Relaxed surfaces of CsN36Y36 (P4/mmm)

Miller indices refer to the conventional cell with roughly a = 6.9 Å, c = 25.9 Å. A slab's termination, or an adsorbate's site, needn't be the most stable one. Unless it was free, the lattice is the bulk crystal's, which may come from another functional.

A (112) slab (3 Cs, 108 N and 108 Y atoms), relaxed in r2SCAN+rVV10 with the first 146 atoms held:
219
Lattice="9.7174 0 0 0 27.9693 0 0 0 34.5591" pbc="T T F"
N 4.859 13.727 12.746
N 0 13.827 12.783
Y 2.415 13.796 12.772
Y 7.302 13.796 12.772
N 0 21.446 13.015
N 4.859 21.446 13.016
Y 2.429 21.462 13.021
Y 7.288 21.462 13.021
N 0 1.23 13.297
Y 2.428 1.2 13.286
N 4.859 1.219 13.293
Y 7.289 1.2 13.286
Y 0 16.04 13.603
N 2.434 15.987 13.583
Y 4.859 16.028 13.599
N 7.284 15.987 13.583
Y 0 23.749 13.869
N 2.429 23.749 13.869
Y 4.859 23.749 13.869
N 7.288 23.749 13.869
Y 0 3.501 14.139
Y 4.859 3.489 14.134
N 2.425 3.542 14.154
N 7.292 3.542 14.154
N 0 18.31 14.444
N 4.859 18.299 14.44
Y 2.43 18.329 14.451
Y 7.287 18.329 14.451
Y 2.429 26.037 14.716
Y 7.288 26.037 14.716
N 0 26.052 14.721
N 4.859 26.052 14.723
Y 2.444 5.733 14.966
N 4.859 5.702 14.954
Y 7.274 5.733 14.966
N 0 5.802 14.991
Y 0 12.957 15.036
Y 4.859 12.947 15.063
N 2.429 12.964 15.054
N 7.288 12.964 15.054
Y 0 20.618 15.299
N 2.43 20.602 15.293
Y 4.859 20.618 15.299
N 7.287 20.602 15.293
Y 0 0.356 15.563
N 2.429 0.376 15.572
Y 4.859 0.355 15.565
N 7.288 0.376 15.572
N 0 15.141 15.866
N 4.859 15.144 15.857
Y 2.429 15.189 15.879
Y 7.288 15.189 15.879
Cs 0 8.92 16.147
N 0 22.905 16.147
Y 2.429 22.905 16.147
N 4.859 22.905 16.147
Y 7.288 22.905 16.147
N 0 2.7 16.428
Y 2.429 2.652 16.415
N 4.859 2.696 16.436
Y 7.288 2.652 16.415
Y 0 17.485 16.73
N 2.429 17.465 16.722
Y 4.859 17.485 16.728
N 7.288 17.465 16.722
Y 0 25.193 16.994
N 2.43 25.208 17
Y 4.859 25.192 16.994
N 7.287 25.208 17
N 2.429 4.877 17.239
Y 4.859 4.894 17.23
N 7.288 4.877 17.239
Y 0 4.884 17.257
N 0 12.039 17.302
Y 2.444 12.108 17.328
N 4.859 12.139 17.339
Y 7.274 12.108 17.328
N 0 19.758 17.572
Y 2.429 19.773 17.577
N 4.859 19.758 17.571
Y 7.288 19.773 17.577
N 0 27.5 17.849
Y 2.43 27.481 17.842
Y 7.287 27.481 17.842
N 4.859 27.511 17.853
N 2.425 14.299 18.139
N 7.292 14.299 18.139
Y 0 14.34 18.155
Y 4.859 14.352 18.159
Y 0 22.061 18.425
N 2.429 22.061 18.425
Y 4.859 22.061 18.425
N 7.288 22.061 18.425
Y 0 1.801 18.69
Y 4.859 1.813 18.695
N 2.434 1.854 18.71
N 7.284 1.854 18.71
N 0 16.611 18.996
Y 2.428 16.641 19.007
N 4.859 16.622 19
Y 7.289 16.641 19.007
Y 2.429 24.349 19.272
Y 7.288 24.349 19.272
N 0 24.364 19.279
N 4.859 24.364 19.277
N 0 4.014 19.51
Y 2.415 4.045 19.522
Y 7.302 4.045 19.522
N 4.859 4.114 19.547
Y 0 11.259 19.619
N 2.429 11.276 19.61
Y 4.859 11.269 19.592
N 7.288 11.276 19.61
N 2.429 18.914 19.849
N 7.289 18.914 19.849
Y 0 18.93 19.855
Y 4.859 18.93 19.855
Y 0 26.637 20.121
Y 4.859 26.637 20.119
N 2.429 26.657 20.128
N 7.288 26.657 20.128
N 0 13.456 20.413
Y 2.429 13.501 20.435
N 4.859 13.453 20.422
Y 7.288 13.501 20.435
Cs 4.859 7.232 20.703
N 0 21.217 20.703
Y 2.429 21.217 20.703
N 4.859 21.217 20.703
Y 7.288 21.217 20.703
N 0 1.008 20.992
Y 2.429 0.964 20.971
N 4.859 1.011 20.984
Y 7.288 0.964 20.971
Y 0 15.797 21.284
N 2.429 15.777 21.278
Y 4.859 15.797 21.286
N 7.288 15.777 21.278
Y 0 23.504 21.55
N 2.429 23.52 21.556
Y 4.859 23.504 21.55
N 7.289 23.52 21.556
Y 0 3.206 21.786
N 2.429 3.189 21.795
Y 4.859 3.196 21.813
N 7.288 3.189 21.795
N 0 15.603 8.431
Y 2.431 15.568 8.378
N 4.859 15.596 8.434
Y 7.287 15.568 8.378
N 2.431 17.73 9.139
N 7.287 17.73 9.139
Y 0 17.763 9.094
Y 4.859 17.757 9.097
Y 2.43 20.034 9.94
Y 7.287 20.034 9.94
N 4.859 20.048 9.994
N 0 20.051 9.992
Y 4.859 14.633 10.5
Y 0 14.658 10.495
N 2.426 14.718 10.49
N 7.292 14.718 10.49
Y 0 22.3 10.783
N 2.43 22.307 10.832
Y 4.859 22.3 10.784
N 7.288 22.307 10.832
N 0 16.9 11.328
N 4.859 16.89 11.332
Y 2.431 16.912 11.356
Y 7.286 16.912 11.356
Y 2.429 24.581 11.633
Y 7.288 24.581 11.633
N 0 24.593 11.686
N 4.859 24.591 11.686
N 2.43 19.198 12.148
N 7.288 19.198 12.148
Y 0 19.184 12.172
Y 4.859 19.182 12.174
Y 0 26.873 12.471
N 2.428 26.884 12.528
Y 4.859 26.873 12.471
N 7.289 26.884 12.528
Cs 4.859 8.941 15.087
N 0 18.086 22.044
N 4.859 18.087 22.045
Y 2.429 18.092 22.1
Y 7.288 18.092 22.1
N 0 25.771 22.426
Y 2.429 25.781 22.397
N 4.859 25.772 22.425
Y 7.289 25.781 22.397
Y 0 20.384 22.937
N 2.429 20.379 22.889
Y 4.859 20.384 22.937
N 7.288 20.379 22.889
Y 0 0.083 23.215
N 2.43 0.103 23.246
Y 4.859 0.079 23.217
N 7.287 0.103 23.246
N 0 22.663 23.742
N 4.859 22.665 23.741
Y 2.429 22.664 23.787
Y 7.288 22.664 23.787
N 0 2.283 24.082
Y 2.424 2.341 24.077
N 4.859 2.288 24.079
Y 7.293 2.341 24.077
Y 0 24.929 24.631
N 2.43 24.92 24.581
Y 4.859 24.928 24.631
N 7.288 24.92 24.581
N 0 27.239 25.436
N 4.859 27.241 25.434
Y 2.429 27.202 25.476
Y 7.288 27.202 25.476
N 2.43 1.398 26.142
N 7.287 1.398 26.142
Y 0 1.425 26.196
Y 4.859 1.427 26.195
